Relaxed point defects in HgBe7Te8 (C2)

Each is one defect in a periodic cell, named by the atoms that it adds and removes. Nearby atoms may have rearranged, and its site needn't be the most stable one. Unless it was free, the lattice is the bulk crystal's, which may come from another functional.

One interstitial H atom (Be42HHg6Te48, charge +1), loosely relaxed in r2SCAN:
97
Lattice="6.4129 8.6365 -0.0124 6.4129 -8.6365 -0.0124 -2.485 0 -20.7708" pbc="T T T"
H 9.052 1.147 -20.678
Hg 2.028 -2.913 -20.088
Hg 2.058 2.803 -20.088
Hg 7.968 -0.545 -19.963
Te 6.337 -4.283 -19.118
Te -0.112 -1.401 -19.091
Te 6.31 1.501 -19.123
Be 4.492 -0.01 -18.595
Be 4.522 5.699 -18.611
Be 4.51 -5.731 -18.542
Te 2.597 -4.461 -17.838
Te 9.042 -1.68 -17.75
Te 2.598 1.278 -17.828
Be 7.04 -2.965 -17.201
Be 0.64 -0.036 -17.236
Be 7.085 2.826 -17.236
Te 5.12 -7.258 -16.708
Te 5.13 -1.504 -16.715
Te 5.139 4.233 -16.715
Be 3.231 -2.927 -16.024
Be 9.647 -0.042 -16.009
Be 3.232 2.811 -16.021
Te 1.291 -1.525 -15.403
Te 7.709 1.347 -15.406
Te 1.289 4.2 -15.371
Be 5.767 -5.828 -14.783
Be 5.776 -0.068 -14.799
Be 5.785 5.689 -14.804
Te 3.869 -4.386 -14.154
Te 3.874 1.363 -14.15
Te 3.877 7.117 -14.146
Be 8.362 -2.947 -13.528
Be 1.949 -0.063 -13.524
Be 8.366 2.819 -13.533
Te 6.439 -1.517 -12.925
Te 0.021 1.357 -12.907
Te 6.438 4.24 -12.927
Be 4.525 -2.935 -12.278
Be 10.94 -0.062 -12.281
Be 4.526 2.819 -12.277
Te 9.022 1.369 -11.662
Te 2.607 -1.508 -11.649
Te 2.61 4.247 -11.642
Be 7.101 5.7 -11.05
Be 7.099 -5.815 -11.045
Be 7.101 -0.056 -11.048
Te 5.183 -4.386 -10.412
Te 5.183 1.37 -10.41
Te 5.183 7.123 -10.406
Be 3.268 -5.809 -9.777
Be 3.267 -0.054 -9.774
Be 3.267 5.702 -9.768
Te 7.757 -1.505 -9.171
Te 1.342 1.371 -9.157
Te 7.755 4.251 -9.174
Be 5.839 -2.927 -8.547
Be -0.574 -0.052 -8.532
Be 5.838 2.827 -8.544
Te 3.923 -1.508 -7.893
Te 10.34 1.377 -7.91
Te 3.925 4.249 -7.887
Be 2.001 -2.935 -7.289
Be 8.417 -0.045 -7.306
Be 2 2.825 -7.286
Te 6.496 -4.372 -6.669
Te 6.491 1.377 -6.67
Te 6.491 7.133 -6.668
Be 4.589 -5.797 -6.034
Be 4.587 -0.05 -6.024
Be 4.592 5.705 -6.018
Te 2.652 -4.398 -5.413
Te 9.078 -1.5 -5.426
Te 2.65 1.361 -5.409
Be 7.137 -2.892 -4.816
Be 0.719 -0.041 -4.793
Be 7.138 2.83 -4.802
Te 5.236 -7.235 -4.124
Te 5.23 -1.485 -4.114
Te 5.238 4.255 -4.112
Be 3.315 -2.909 -3.588
Be 9.713 0.006 -3.6
Be 3.318 2.841 -3.58
Te 7.787 -4.432 -3.02
Te 1.334 -1.609 -3.001
Te 7.743 1.286 -2.988
Be 5.873 -5.686 -2.316
Be 5.843 -0.007 -2.22
Be 5.885 5.711 -2.214
Te 10.473 -1.41 -1.767
Te 4.048 -4.255 -1.714
Te 4.015 1.48 -1.7
Hg 8.341 2.832 -0.778
Hg 8.286 -2.93 -0.744
Hg 1.946 -0.159 -0.746
Te 6.576 -6.645 -0.104
Te 6.419 -1.006 -0.026
Te 6.432 4.722 -0.025

One interstitial H atom (Be42HHg6Te48, charge -1), loosely relaxed in r2SCAN:
97
Lattice="6.4129 8.6365 -0.0124 6.4129 -8.6365 -0.0124 -2.485 0 -20.7708" pbc="T T T"
Hg 2.021 -2.946 -20.124
Hg 8.305 -0.001 -20.069
Hg 2.071 2.852 -20.083
Te 6.335 -4.289 -19.119
Te -0.079 -1.41 -19.093
Te 6.322 1.575 -19.04
Be 4.548 0.036 -18.653
Be 4.523 -5.781 -18.615
Be 4.51 5.739 -18.628
Te 2.687 -4.417 -17.852
Te 9.03 -1.613 -17.873
Te 2.611 1.283 -17.84
Be 7.071 -2.916 -17.265
Be 0.652 -0.035 -17.239
Te 5.162 -1.457 -16.751
Te 5.126 -7.265 -16.711
Te 5.074 4.303 -16.679
Be 7.296 3.307 -16.53
Be 3.313 -2.867 -16.075
Be 9.66 -0.09 -16.062
Be 3.224 2.818 -16.029
Te 7.702 -4.408 -15.415
Te 1.292 -1.515 -15.397
Te 7.708 1.212 -15.411
H 7.688 4.073 -15.395
Be 5.77 -5.819 -14.807
Be 5.753 -0.089 -14.795
Be 5.696 5.759 -14.768
Be 8.092 3.303 -14.265
Te 3.909 -4.333 -14.187
Te 3.861 1.361 -14.146
Te 3.824 7.158 -14.127
Be 8.334 -2.943 -13.534
Be 1.926 -0.06 -13.523
Te 6.407 -1.527 -12.899
Te -0.008 1.358 -12.904
Te 6.338 4.297 -12.894
Be 4.503 -2.955 -12.259
Be 4.491 2.808 -12.264
Be 10.874 -0.042 -12.236
Te 2.582 -1.52 -11.637
Te 9.008 1.37 -11.63
Te 2.572 4.238 -11.633
Be 7.066 -5.828 -11.04
Be 7.137 -0.052 -11.034
Be 7.075 5.691 -11.016
Te 5.147 -4.414 -10.388
Te 5.165 1.347 -10.404
Te 5.161 7.111 -10.377
Be 3.237 -5.879 -9.759
Be 3.248 -0.071 -9.762
Be 3.244 5.686 -9.752
Te 7.737 4.226 -9.151
Te 7.728 -1.535 -9.149
Te 1.319 1.355 -9.142
Be 5.818 -2.963 -8.525
Be -0.597 -0.076 -8.501
Be 5.818 2.8 -8.536
Te 3.905 -1.526 -7.877
Te 10.323 1.344 -7.864
Te 3.909 4.228 -7.873
Be 1.983 -2.961 -7.268
Be 8.398 -0.085 -7.277
Be 1.984 2.802 -7.266
Te 6.472 1.355 -6.655
Te 6.473 -4.407 -6.644
Te 6.48 7.112 -6.641
Be 4.572 -5.839 -5.985
Be 4.57 -0.075 -5.996
Be 4.572 5.684 -5.995
Te 2.637 -4.414 -5.39
Te 9.05 -1.542 -5.401
Te 2.637 1.345 -5.389
Be 7.121 -2.952 -4.766
Be 0.71 -0.067 -4.75
Be 7.117 2.815 -4.78
Te 5.227 -7.269 -4.083
Te 5.217 -1.518 -4.096
Te 5.221 4.249 -4.093
Be 9.714 -0.054 -3.563
Be 3.298 -2.934 -3.544
Be 3.298 2.833 -3.545
Te 7.749 -4.483 -2.961
Te 1.343 -1.6 -2.951
Te 7.74 1.26 -3.004
Be 5.854 -5.772 -2.182
Be 5.847 -0.021 -2.207
Be 5.857 5.745 -2.196
Te 4.001 -4.323 -1.702
Te 10.461 -1.397 -1.701
Te 4.035 1.475 -1.689
Hg 8.329 -2.915 -0.719
Hg 1.9 -0.046 -0.691
Hg 8.32 2.686 -0.694
Te 6.403 -6.797 -0.011
Te 6.413 -1.02 -0.03
Te 6.467 4.732 -0.046

One interstitial H atom (Be42HHg6Te48, atomic moments summing to 0.5 μB), loosely relaxed in r2SCAN:
97
Lattice="6.4129 8.6365 -0.0124 6.4129 -8.6365 -0.0124 -2.485 0 -20.7708" pbc="T T T"
Hg 2.045 -2.929 -20.089
Hg 8.564 0.032 -20.081
Hg 2.003 2.831 -20.089
Te -0.114 -1.442 -19.054
Te 6.32 1.477 -19.089
Te 6.325 -4.237 -19.045
Be 4.493 -0.002 -18.594
Be 4.458 5.728 -18.576
Be 4.501 -5.736 -18.536
Te 2.578 -4.475 -17.824
Te 8.997 -1.601 -17.805
Te 2.583 1.288 -17.829
Be 7.044 -2.894 -17.195
Be 0.63 -0.032 -17.231
Be 7.028 2.843 -17.24
Te 5.111 -7.26 -16.688
Te 5.103 -1.485 -16.691
Te 5.099 4.252 -16.69
Be 3.215 -2.93 -16.025
Be 9.628 -0.064 -16.024
Be 3.206 2.819 -16.017
Te 7.691 -4.408 -15.378
Te 1.276 -1.526 -15.388
Te 7.692 1.354 -15.4
Be 5.761 -5.819 -14.786
Be 5.758 -0.052 -14.791
Be 5.756 5.698 -14.795
Te 3.853 -4.387 -14.144
Te 3.849 1.371 -14.135
Te 3.854 7.126 -14.13
Be 8.349 -2.944 -13.516
Be 1.933 -0.065 -13.515
Be 8.346 2.816 -13.533
Te 6.42 -1.513 -12.915
Te 0.008 1.363 -12.895
Te 6.42 4.243 -12.915
Be 4.509 -2.939 -12.273
Be 10.923 -0.063 -12.276
Be 4.508 2.819 -12.267
Te 9.002 1.367 -11.652
Te 2.588 -1.516 -11.636
Te 2.591 4.245 -11.625
Be 7.082 -5.819 -11.031
Be 7.081 -0.06 -11.038
Be 7.081 5.693 -11.035
Te 5.162 -4.39 -10.401
Te 5.162 1.365 -10.396
Te 5.163 7.12 -10.394
Be 3.248 -5.818 -9.765
Be 3.248 -0.064 -9.758
Be 3.248 5.695 -9.752
Te 7.734 -1.511 -9.16
Te 7.735 4.242 -9.157
Te 1.324 1.364 -9.141
Be 5.818 -2.939 -8.53
Be -0.592 -0.065 -8.515
Be 5.819 2.814 -8.523
Te 3.905 -1.515 -7.876
Te 10.32 1.364 -7.903
Te 3.905 4.24 -7.873
Be 1.983 -2.947 -7.267
Be 8.396 -0.061 -7.286
Be 1.98 2.814 -7.263
Te 6.471 -4.387 -6.66
Te 6.471 1.366 -6.65
Te 6.471 7.121 -6.654
Be 4.571 -5.822 -6.014
Be 4.566 -0.063 -5.994
Be 4.566 5.691 -5.994
Te 2.636 -4.418 -5.402
Te 9.051 -1.515 -5.418
Te 2.631 1.353 -5.39
Be 7.118 -2.914 -4.796
Be 0.703 -0.055 -4.77
Be 7.113 2.816 -4.768
Te 5.218 -7.255 -4.112
Te 5.212 -1.504 -4.096
Te 5.203 4.24 -4.095
Be 3.3 -2.94 -3.563
Be 9.705 -0.038 -3.572
Be 3.271 2.839 -3.541
Te 7.747 -4.414 -2.986
Te 1.318 -1.639 -3
Te 7.746 1.284 -2.965
Be 5.835 -5.729 -2.269
Be 5.848 -0.01 -2.205
Be 5.824 5.73 -2.215
Te 4.008 -4.296 -1.689
Te 10.473 -1.367 -1.716
Te 4.013 1.451 -1.694
Hg 8.369 -2.881 -0.692
Hg 1.948 -0.232 -0.721
Hg 8.282 2.815 -0.693
H 8.157 -5.81 -0.503
Te 6.658 -6.665 -0.09
Te 6.414 -1.011 -0.012
Te 6.392 4.743 -0.017
